Relaxed structures: Pm-3m VRh3(110) on C2221 Y3TaO7(100)

4 cells of VRh3(110) on 1 of Y3TaO7(100), with [001] along [001]; the film is strained by −1.5% and −1.8% in the plane and +1.2% along its normal. The learned potential PET-MAD placed the film on the substrate, for up to three pairs of terminations. DFT then relaxed up to 6 Å on each side of the interface, with the rest of the substrate held and the rest of the film rigid, and the same atoms of each slab alone.

The interface (70 O, 60 Rh, 10 Ta, 20 V and 30 Y atoms), relaxed in r2SCAN+rVV10:
190
Lattice="7.4245 0 0 0 10.4666 0 0 0 46.08" pbc="T T F"
O 3.774 9.032 6.92
Y 2.032 7.79 7.163
O 0.135 6.504 7.347
Y 5.387 7.5 7.277
O 3.511 6.337 7.415
O 4.539 3.683 7.926
O 1.843 4.64 8.819
O 5.846 8.801 8.794
Y 3.717 10.335 8.84
O 1.893 1.14 8.932
Ta 3.817 4.973 8.864
O 1.731 8.833 8.935
Ta 0.07 5.366 9.019
O 5.585 5.987 8.979
O 5.502 1.006 9.22
Y 7.42 10.43 9.344
O 7.055 3.767 9.904
Y 1.805 2.714 10.45
O 3.789 3.909 10.528
O 0.275 6.437 10.499
O 3.564 6.517 10.498
Y 5.551 7.633 10.71
Y 5.457 2.421 10.851
Y 1.97 7.976 10.981
O 3.978 9.224 11.128
O 0.203 1.313 11.188
O 7.219 9.139 11.201
O 3.346 1.372 11.398
Y 3.68 5.197 12.454
Ta 0 0 12.685
Ta 3.712 0 12.67
O 5.568 0.704 12.678
O 5.568 3.781 12.678
O 1.856 3.882 12.678
O 5.568 6.585 12.678
O 1.856 6.686 12.678
O 1.856 9.762 12.678
Y 0 5.233 12.872
O 0.308 1.335 14.05
O 7.117 9.132 14.05
O 3.524 1.288 14.201
O 3.9 9.179 14.201
Y 5.622 2.433 14.412
Y 1.802 8.034 14.412
Y 1.91 2.801 14.668
Y 5.515 7.666 14.668
O 7.236 3.945 14.88
O 0.188 6.521 14.88
O 4.02 3.898 15.031
O 3.405 6.568 15.031
Y 3.712 0 16.208
O 5.568 1.351 16.403
O 1.856 1.453 16.403
O 1.856 4.529 16.403
Ta 0 5.233 16.411
Ta 3.712 5.233 16.396
O 5.568 5.938 16.403
O 5.568 9.014 16.403
O 1.856 9.116 16.403
Y 0 0 16.598
O 7.117 3.898 17.776
O 0.308 6.568 17.776
O 3.9 3.945 17.927
O 3.524 6.521 17.927
Y 1.802 2.801 18.138
Y 5.622 7.666 18.138
Y 5.515 2.433 18.394
Y 1.91 8.034 18.394
O 0.188 1.288 18.605
O 7.236 9.179 18.605
O 3.405 1.335 18.757
O 4.02 9.132 18.757
Y 3.712 5.233 19.934
Ta 0.008 0.032 20.118
Ta 3.716 0.015 20.108
O 5.573 0.68 20.127
O 1.831 3.837 20.102
O 5.606 3.765 20.137
O 1.845 6.641 20.091
O 5.602 6.572 20.097
O 1.852 9.769 20.107
Y 0.025 5.186 20.249
O 0.287 1.309 21.564
O 3.901 9.166 21.587
O 7.18 9.173 21.557
O 3.502 1.304 21.655
Y 1.86 7.96 21.816
Y 5.556 2.599 22.014
Y 5.537 7.718 22.041
Y 1.883 2.828 22.211
O 3.792 3.993 22.199
O 7.361 3.969 22.251
O 0.216 6.516 22.412
O 3.517 6.546 22.39
Y 3.715 0.025 23.547
Y 7.401 10.453 23.612
Ta 3.897 5.209 23.727
O 1.894 9.081 23.691
O 5.591 1.272 23.806
Ta 7.257 5.178 23.814
O 5.586 6.351 23.785
O 5.471 9.067 23.809
O 1.869 4.712 23.85
O 1.829 1.375 23.956
O 5.568 4.006 23.982
O 3.416 6.529 25.244
O 0.231 6.561 25.355
Y 5.686 7.827 25.516
Y 1.796 8.121 25.616
O 7.375 9.503 25.709
Rh 1.834 4.067 25.863
Rh 1.987 1.331 26.007
Rh 5.459 1.405 25.953
Rh 5.581 4.239 26.033
V 3.6 5.483 26.817
V 0.105 5.313 26.946
V 7.411 0.11 27.21
V 3.747 0.361 27.203
Rh 0.02 2.728 27.334
Rh 3.727 2.884 27.395
Rh 3.776 8.536 27.386
Rh 0.015 7.573 27.878
Rh 2.312 6.743 28.546
Rh 5.144 6.688 28.503
Rh 5.587 1.497 28.637
Rh 5.624 4.133 28.639
Rh 1.84 4.173 28.577
Rh 1.891 1.528 28.674
Rh 5.731 9.344 28.728
Rh 1.743 9.372 28.669
Rh 0.025 5.646 29.781
V 3.738 2.848 29.933
V 0.016 2.912 29.891
Rh 3.735 0.185 29.966
Rh 0.03 0.303 30.06
V 3.75 8.109 30.102
Rh 3.738 5.321 30.157
V 0.038 8.178 30.164
Rh 1.778 4.19 31.305
Rh 5.695 4.196 31.33
Rh 5.585 6.788 31.341
Rh 1.919 1.565 31.369
Rh 5.566 1.572 31.356
Rh 1.899 6.777 31.356
Rh 1.881 9.425 31.363
Rh 5.602 9.435 31.375
V 0.029 0.262 32.694
V 3.741 0.262 32.694
Rh 0.029 2.878 32.694
Rh 3.741 2.878 32.694
V 0.029 5.495 32.694
V 3.741 5.495 32.694
Rh 0.029 8.111 32.694
Rh 3.741 8.111 32.694
Rh 1.884 1.57 34.023
Rh 5.596 1.57 34.023
Rh 1.884 4.187 34.014
Rh 5.596 4.187 34.014
Rh 1.884 6.803 34.023
Rh 5.596 6.803 34.023
Rh 1.884 9.421 34.014
Rh 5.596 9.421 34.014
Rh 0.028 0.265 35.349
Rh 3.741 0.265 35.349
Rh 0.028 5.498 35.349
Rh 3.741 5.498 35.349
V 0.031 2.873 35.415
V 3.743 2.873 35.415
V 0.031 8.107 35.415
V 3.743 8.107 35.415
Rh 1.885 1.591 36.706
Rh 5.597 1.591 36.706
Rh 1.884 4.169 36.678
Rh 5.596 4.169 36.678
Rh 1.885 6.824 36.706
Rh 5.597 6.824 36.706
Rh 1.884 9.403 36.678
Rh 5.596 9.403 36.678
V 0.03 0.34 37.953
V 3.743 0.34 37.953
Rh 0.029 2.887 38.044
Rh 3.741 2.887 38.044
V 0.03 5.574 37.953
V 3.743 5.574 37.953
Rh 0.029 8.12 38.044
Rh 3.741 8.12 38.044
Rh 1.892 4.792 39.191
Rh 5.604 4.792 39.191
Rh 1.892 10.026 39.191
Rh 5.604 10.026 39.191

The strained slab of Pm-3m VRh3(110) alone (60 Rh and 20 V atoms), relaxed in r2SCAN+rVV10:
80
Lattice="7.4245 0 0 0 10.4666 0 0 0 26.88" pbc="T T F"
Rh 1.904 1.094 6.938
Rh 5.61 1.095 6.938
Rh 1.898 4.677 6.934
Rh 5.616 4.677 6.934
Rh 0.045 2.883 8.089
Rh 3.757 2.888 8.089
Rh 0.045 8.116 8.073
Rh 3.757 8.118 8.073
V 0.044 0.31 8.197
V 3.757 0.307 8.195
V 0.044 5.472 8.192
V 3.757 5.469 8.193
Rh 1.901 6.817 9.376
Rh 5.612 6.817 9.376
Rh 1.9 9.428 9.366
Rh 5.614 9.428 9.366
Rh 1.901 1.598 9.478
Rh 5.613 1.598 9.478
Rh 1.9 4.179 9.47
Rh 5.613 4.179 9.47
V 0.044 8.119 10.698
V 3.757 8.119 10.698
Rh 0.045 0.255 10.776
Rh 3.757 0.255 10.777
V 0.045 2.885 10.78
V 3.757 2.886 10.78
Rh 0.044 5.52 10.775
Rh 3.757 5.519 10.775
Rh 1.901 1.573 12.131
Rh 5.613 1.573 12.131
Rh 1.901 4.201 12.125
Rh 5.613 4.201 12.125
Rh 1.901 6.816 12.109
Rh 5.613 6.816 12.109
Rh 1.9 9.425 12.103
Rh 5.613 9.425 12.103
V 0.045 0.268 13.455
V 3.757 0.268 13.455
Rh 0.045 2.884 13.455
Rh 3.757 2.884 13.455
V 0.045 5.501 13.455
V 3.757 5.501 13.455
Rh 0.045 8.118 13.455
Rh 3.757 8.118 13.455
Rh 1.9 1.576 14.783
Rh 5.612 1.576 14.783
Rh 1.9 4.193 14.774
Rh 5.612 4.193 14.774
Rh 1.9 6.809 14.783
Rh 5.612 6.809 14.783
Rh 1.9 9.427 14.774
Rh 5.612 9.427 14.774
Rh 0.044 0.271 16.109
Rh 3.756 0.271 16.109
Rh 0.044 5.505 16.109
Rh 3.756 5.505 16.109
V 0.046 2.879 16.175
V 3.759 2.879 16.175
V 0.046 8.113 16.175
V 3.759 8.113 16.175
Rh 1.9 4.176 17.438
Rh 5.612 4.176 17.438
Rh 1.9 9.409 17.438
Rh 5.612 9.409 17.438
Rh 1.9 1.597 17.466
Rh 5.612 1.597 17.466
Rh 1.9 6.83 17.466
Rh 5.612 6.83 17.466
V 0.046 0.346 18.713
V 3.758 0.346 18.713
V 0.046 5.58 18.713
V 3.758 5.58 18.713
Rh 0.045 2.893 18.804
Rh 3.757 2.893 18.804
Rh 0.045 8.127 18.804
Rh 3.757 8.127 18.804
Rh 1.908 4.798 19.951
Rh 5.62 4.798 19.951
Rh 1.908 10.032 19.951
Rh 5.62 10.032 19.951

The interface (70 O, 60 Rh, 10 Ta, 20 V and 30 Y atoms), relaxed in r2SCAN+rVV10:
190
Lattice="7.4245 0 0 0 10.4666 0 0 0 46.08" pbc="T T F"
O 3.774 9.032 6.83
Y 2.032 7.79 7.073
Y 5.387 7.5 7.187
O 3.511 6.337 7.325
O 0.135 6.504 7.256
O 4.539 3.683 7.835
O 1.843 4.64 8.729
O 5.846 8.801 8.703
Y 3.717 10.335 8.75
O 1.893 1.14 8.842
Ta 3.817 4.973 8.774
O 1.731 8.833 8.845
Ta 0.07 5.366 8.928
O 5.585 5.987 8.888
O 5.502 1.006 9.129
Y 7.42 10.43 9.253
O 7.055 3.767 9.813
Y 1.805 2.714 10.36
O 3.789 3.909 10.438
O 0.275 6.437 10.408
O 3.564 6.517 10.408
Y 5.551 7.633 10.619
Y 5.457 2.421 10.761
Y 1.97 7.976 10.891
O 3.978 9.224 11.038
O 0.203 1.313 11.098
O 7.219 9.139 11.111
O 3.346 1.372 11.307
Y 3.68 5.197 12.363
Ta 0 0 12.595
Ta 3.712 0 12.58
O 5.568 0.704 12.587
O 5.568 3.781 12.587
O 1.856 3.882 12.587
O 5.568 6.585 12.587
O 1.856 6.686 12.587
O 1.856 9.762 12.587
Y 0 5.233 12.782
O 0.308 1.335 13.96
O 7.117 9.132 13.96
O 3.524 1.288 14.111
O 3.9 9.179 14.111
Y 5.622 2.433 14.322
Y 1.802 8.034 14.322
Y 1.91 2.801 14.578
Y 5.515 7.666 14.578
O 7.236 3.945 14.789
O 0.188 6.521 14.789
O 4.02 3.898 14.941
O 3.405 6.568 14.941
Y 3.712 0 16.118
O 5.568 1.351 16.313
O 1.856 1.453 16.313
O 1.856 4.529 16.313
Ta 0 5.233 16.32
Ta 3.712 5.233 16.305
O 5.568 5.938 16.313
O 5.568 9.014 16.313
O 1.856 9.116 16.313
Y 0 0 16.508
O 7.117 3.898 17.685
O 0.308 6.568 17.685
O 3.9 3.945 17.837
O 3.524 6.521 17.837
Y 1.802 2.801 18.048
Y 5.622 7.666 18.048
Y 5.515 2.433 18.304
Y 1.91 8.034 18.304
O 0.188 1.288 18.515
O 7.236 9.179 18.515
O 3.405 1.335 18.666
O 4.02 9.132 18.666
Y 3.712 5.233 19.844
Ta 0.013 0.012 20.029
O 5.577 0.665 20.036
O 1.819 6.638 20.004
O 5.613 6.572 20.028
O 1.851 9.728 20.029
Ta 3.704 10.462 20.027
O 1.886 3.84 20.146
O 5.52 3.78 20.102
Y 0.021 5.185 20.313
O 0.336 1.336 21.387
O 3.493 1.295 21.52
O 3.93 9.13 21.507
O 7.172 9.17 21.502
Y 1.807 7.967 21.721
Y 5.612 2.348 21.812
Y 5.582 7.634 22.029
O 3.51 6.382 22.167
Y 1.905 2.724 22.279
O 0.182 6.482 22.296
O 7.193 3.86 22.391
O 4.088 3.635 22.88
O 5.641 1.081 23.511
Y 3.745 10.439 23.491
Y 0.049 10.434 23.615
O 1.853 4.696 23.717
Ta 3.695 5.264 23.652
O 1.982 8.879 23.683
O 1.859 1.198 23.77
O 5.548 5.962 23.819
O 5.42 8.857 23.818
Ta 7.364 5.091 23.877
O 7.045 4.005 25.372
O 3.465 6.069 25.428
O 0.243 6.476 25.356
Y 5.734 7.768 25.571
Y 1.832 7.998 25.642
O 0.019 9.543 25.676
V 7.418 5.121 27.012
V 3.671 5.462 27.217
Rh 0.081 2.634 27.252
Rh 3.741 2.843 27.318
Rh 3.789 8.493 27.344
V 0 10.318 27.32
V 3.727 0.382 27.57
Rh 0.052 7.537 27.88
Rh 1.819 4.223 28.338
Rh 5.692 4.141 28.412
Rh 5.626 1.478 28.542
Rh 5.233 6.697 28.542
Rh 1.865 1.557 28.644
Rh 2.278 6.766 28.609
Rh 1.756 9.393 28.591
Rh 5.753 9.334 28.664
Rh 0.041 5.56 29.806
Rh 3.747 0.146 29.942
V 3.74 2.784 29.923
V 0.018 2.913 29.97
Rh 0.04 0.262 30.078
Rh 3.749 5.242 30.082
V 3.758 8.036 30.134
V 0.038 8.157 30.177
Rh 5.573 1.534 31.327
Rh 1.804 4.132 31.297
Rh 5.698 4.146 31.312
Rh 1.922 6.721 31.34
Rh 5.582 6.736 31.32
Rh 1.929 1.522 31.357
Rh 1.902 9.374 31.361
Rh 5.603 9.392 31.377
V 0.038 0.211 32.686
V 3.751 0.211 32.686
Rh 0.038 2.828 32.686
Rh 3.751 2.828 32.686
V 0.038 5.444 32.686
V 3.751 5.444 32.686
Rh 0.038 8.061 32.686
Rh 3.751 8.061 32.686
Rh 1.895 1.519 34.035
Rh 5.607 1.519 34.035
Rh 1.895 4.136 34.035
Rh 5.607 4.136 34.035
Rh 1.895 6.753 34.035
Rh 5.607 6.753 34.035
Rh 1.895 9.369 34.035
Rh 5.607 9.369 34.035
Rh 0.039 0.211 35.343
Rh 3.751 0.211 35.343
Rh 0.039 5.445 35.343
Rh 3.751 5.445 35.343
V 0.041 2.827 35.396
V 3.753 2.827 35.396
V 0.041 8.06 35.396
V 3.753 8.06 35.396
Rh 1.894 1.52 36.688
Rh 5.607 1.52 36.688
Rh 1.895 4.132 36.685
Rh 5.607 4.132 36.685
Rh 1.894 6.754 36.688
Rh 5.607 6.754 36.688
Rh 1.895 9.366 36.685
Rh 5.607 9.366 36.685
Rh 0.039 2.829 37.994
Rh 3.751 2.829 37.994
Rh 0.039 8.062 37.994
Rh 3.751 8.062 37.994
V 0.041 0.21 38.124
V 3.754 0.21 38.124
V 0.041 5.443 38.124
V 3.754 5.443 38.124
Rh 1.895 1.484 39.298
Rh 5.608 1.484 39.298
Rh 1.897 4.168 39.299
Rh 5.61 4.168 39.299
Rh 1.895 6.717 39.298
Rh 5.608 6.717 39.298
Rh 1.897 9.401 39.299
Rh 5.61 9.401 39.299

The strained slab of Pm-3m VRh3(110) alone (60 Rh and 20 V atoms), relaxed in r2SCAN+rVV10:
80
Lattice="7.4245 0 0 0 10.4666 0 0 0 25.6" pbc="T T F"
Rh 0.027 2.831 6.824
Rh 3.739 2.831 6.823
Rh 0.027 8.064 6.823
Rh 3.739 8.065 6.824
V 0.027 0.214 7.021
V 3.739 0.214 7.021
V 0.027 5.447 7.021
V 3.739 5.447 7.021
Rh 1.883 1.517 8.012
Rh 5.595 1.517 8.012
Rh 1.883 4.145 8.012
Rh 5.595 4.145 8.012
Rh 1.883 6.751 8.012
Rh 5.595 6.751 8.012
Rh 1.883 9.378 8.012
Rh 5.595 9.378 8.012
Rh 0.027 0.214 9.428
Rh 3.739 0.214 9.428
Rh 0.027 5.448 9.428
Rh 3.739 5.448 9.428
V 0.028 2.832 9.463
V 3.74 2.832 9.462
V 0.027 8.065 9.463
V 3.74 8.065 9.463
Rh 1.883 1.52 10.798
Rh 5.595 1.52 10.798
Rh 1.883 4.143 10.798
Rh 5.595 4.143 10.798
Rh 1.883 6.753 10.798
Rh 5.595 6.753 10.798
Rh 1.883 9.376 10.798
Rh 5.595 9.376 10.798
V 0.027 0.214 12.145
V 3.739 0.214 12.145
Rh 0.027 2.831 12.145
Rh 3.739 2.831 12.145
V 0.027 5.448 12.145
V 3.739 5.448 12.145
Rh 0.027 8.065 12.145
Rh 3.739 8.065 12.145
Rh 1.883 1.523 13.494
Rh 5.595 1.523 13.494
Rh 1.883 4.139 13.494
Rh 5.595 4.139 13.494
Rh 1.883 6.756 13.494
Rh 5.595 6.756 13.494
Rh 1.883 9.373 13.494
Rh 5.595 9.373 13.494
Rh 0.028 0.215 14.802
Rh 3.74 0.215 14.802
Rh 0.028 5.448 14.802
Rh 3.74 5.448 14.802
V 0.03 2.831 14.855
V 3.742 2.831 14.855
V 0.03 8.064 14.855
V 3.742 8.064 14.855
Rh 1.883 1.524 16.147
Rh 5.595 1.524 16.147
Rh 1.883 4.136 16.144
Rh 5.595 4.136 16.144
Rh 1.883 6.758 16.147
Rh 5.595 6.758 16.147
Rh 1.883 9.369 16.144
Rh 5.595 9.369 16.144
Rh 0.028 2.833 17.453
Rh 3.74 2.833 17.453
Rh 0.028 8.066 17.453
Rh 3.74 8.066 17.453
V 0.03 0.214 17.583
V 3.742 0.214 17.583
V 0.03 5.447 17.583
V 3.742 5.447 17.583
Rh 1.884 1.487 18.757
Rh 5.596 1.487 18.757
Rh 1.886 4.172 18.758
Rh 5.598 4.172 18.758
Rh 1.884 6.721 18.757
Rh 5.596 6.721 18.757
Rh 1.886 9.405 18.758
Rh 5.598 9.405 18.758

The interface (70 O, 60 Rh, 10 Ta, 20 V and 30 Y atoms), relaxed in r2SCAN+rVV10:
190
Lattice="7.4245 0 0 0 10.4666 0 0 0 46.08" pbc="T T F"
O 0.417 5.603 7.089
Y 1.812 3.133 7.298
O 3.75 4.046 7.375
Y 1.044 7.568 7.686
O 2.958 6.765 7.842
O 7.15 3.183 8.089
O 2.068 1.515 8.592
O 5.77 9.064 8.698
Ta 7.237 4.912 8.782
Ta 3.646 5.288 8.782
O 5.526 5.796 8.859
O 1.766 9.24 8.919
O 1.81 4.463 9.035
Y 3.766 0.016 9.194
Y 7.321 0.11 9.245
O 5.46 1.238 9.184
O 0.405 6.81 9.615
O 3.897 3.983 10.396
Y 5.637 7.655 10.362
O 3.588 6.558 10.475
O 7.236 4.234 10.645
Y 1.845 2.888 10.665
Y 5.592 2.62 10.821
Y 1.927 7.981 10.864
O 0.251 1.337 11.108
O 4.019 9.201 11.12
O 7.19 9.177 11.125
O 3.355 1.291 11.213
Y 3.761 5.263 12.386
Ta 0 0 12.629
Ta 3.712 0 12.614
O 5.568 0.704 12.622
O 5.568 3.781 12.622
O 1.856 3.882 12.622
O 5.568 6.585 12.622
O 1.856 6.686 12.622
O 1.856 9.762 12.622
Y 0 5.233 12.817
O 0.308 1.335 13.994
O 7.117 9.132 13.994
O 3.524 1.288 14.145
O 3.9 9.179 14.145
Y 5.622 2.433 14.357
Y 1.802 8.034 14.357
Y 1.91 2.801 14.613
Y 5.515 7.666 14.613
O 7.236 3.945 14.824
O 0.188 6.521 14.824
O 4.02 3.898 14.975
O 3.405 6.568 14.975
Y 3.712 0 16.153
O 5.568 1.351 16.347
O 1.856 1.453 16.347
O 1.856 4.529 16.347
Ta 3.712 5.233 16.34
O 5.568 5.938 16.347
O 5.568 9.014 16.347
O 1.856 9.116 16.347
Ta 0 5.233 16.355
Y 0 0 16.542
O 7.117 3.898 17.72
O 0.308 6.568 17.72
O 3.9 3.945 17.871
O 3.524 6.521 17.871
Y 1.802 2.801 18.082
Y 5.622 7.666 18.082
Y 5.515 2.433 18.338
Y 1.91 8.034 18.338
O 0.188 1.288 18.549
O 7.236 9.179 18.549
O 3.405 1.335 18.701
O 4.02 9.132 18.701
Y 3.712 5.233 19.878
Y 0.046 5.241 20.042
O 5.608 6.549 19.991
O 1.839 6.609 19.972
O 5.573 0.67 20.068
O 1.856 9.727 20.057
Ta 0.014 10.451 20.081
Ta 3.698 10.457 20.073
O 1.839 3.83 20.168
O 5.585 3.772 20.152
O 7.152 9.089 21.439
O 0.308 1.286 21.487
O 3.936 9.092 21.525
O 3.475 1.263 21.584
Y 5.582 2.324 21.816
Y 1.874 7.871 21.775
Y 5.551 7.583 22.004
O 0.175 6.334 22.18
O 3.548 6.323 22.183
Y 1.885 2.726 22.384
O 7.063 3.635 22.892
O 4.134 3.609 22.973
O 1.847 8.994 23.542
Y 0.12 10.308 23.642
Y 3.609 10.315 23.572
O 5.596 1.124 23.678
O 1.868 4.753 23.662
O 5.58 5.984 23.769
O 5.586 8.917 23.761
O 1.85 1.221 23.86
Ta 0.022 5.256 23.853
Ta 3.712 5.265 23.852
Y 5.553 2.614 25.21
O 0.208 6.559 25.36
O 3.525 6.568 25.356
Y 5.577 7.647 25.433
O 7.161 4.149 25.509
O 3.96 4.164 25.537
Rh 0.39 8.183 26.874
Rh 3.343 8.164 26.899
Rh 0.244 2.625 26.982
Rh 3.465 2.627 26.99
V 0.036 5.396 27.027
V 3.677 5.402 27.032
V 0.043 0.113 27.283
V 3.67 0.114 27.285
Rh 5.568 1.401 28.172
Rh 5.572 6.617 28.158
Rh 5.572 9.248 28.156
Rh 5.569 3.989 28.292
Rh 1.852 4.087 28.372
Rh 1.849 6.644 28.385
Rh 1.854 1.425 28.485
Rh 1.858 9.285 28.558
Rh 3.777 0.126 29.718
Rh 7.361 0.124 29.721
V 3.737 2.752 29.708
V 7.399 2.753 29.707
Rh 3.76 5.372 29.657
Rh 7.374 5.37 29.661
V 3.75 7.971 29.703
V 7.387 7.971 29.709
Rh 1.856 4.057 31.037
Rh 1.856 6.672 31.037
Rh 1.856 1.433 31.096
Rh 5.568 1.436 31.084
Rh 5.567 4.056 31.055
Rh 5.567 6.667 31.06
Rh 1.856 9.29 31.116
Rh 5.568 9.286 31.082
V 0 0.13 32.407
V 3.712 0.13 32.407
Rh 0 2.746 32.407
Rh 3.712 2.746 32.407
V 0 5.363 32.407
V 3.712 5.363 32.407
Rh 0 7.98 32.407
Rh 3.712 7.98 32.407
Rh 1.856 1.438 33.756
Rh 5.568 1.438 33.756
Rh 1.856 4.055 33.756
Rh 5.568 4.055 33.756
Rh 1.856 6.671 33.756
Rh 5.568 6.671 33.756
Rh 1.856 9.288 33.756
Rh 5.568 9.288 33.756
Rh 0 0.13 35.064
Rh 3.712 0.13 35.064
V 0.002 2.746 35.118
V 3.714 2.746 35.118
Rh 0 5.363 35.064
Rh 3.712 5.363 35.064
V 0.002 7.979 35.118
V 3.714 7.979 35.118
Rh 1.855 1.439 36.41
Rh 5.568 1.439 36.41
Rh 1.856 4.051 36.407
Rh 5.568 4.051 36.407
Rh 1.855 6.673 36.41
Rh 5.568 6.673 36.41
Rh 1.856 9.284 36.407
Rh 5.568 9.284 36.407
Rh 0 2.748 37.716
Rh 3.712 2.748 37.716
Rh 0 7.981 37.716
Rh 3.712 7.981 37.716
V 0.003 0.129 37.846
V 3.715 0.129 37.846
V 0.003 5.362 37.846
V 3.715 5.362 37.846
Rh 1.857 1.402 39.02
Rh 5.569 1.402 39.02
Rh 1.859 4.087 39.02
Rh 5.571 4.087 39.02
Rh 1.857 6.636 39.02
Rh 5.569 6.636 39.02
Rh 1.859 9.32 39.02
Rh 5.571 9.32 39.02
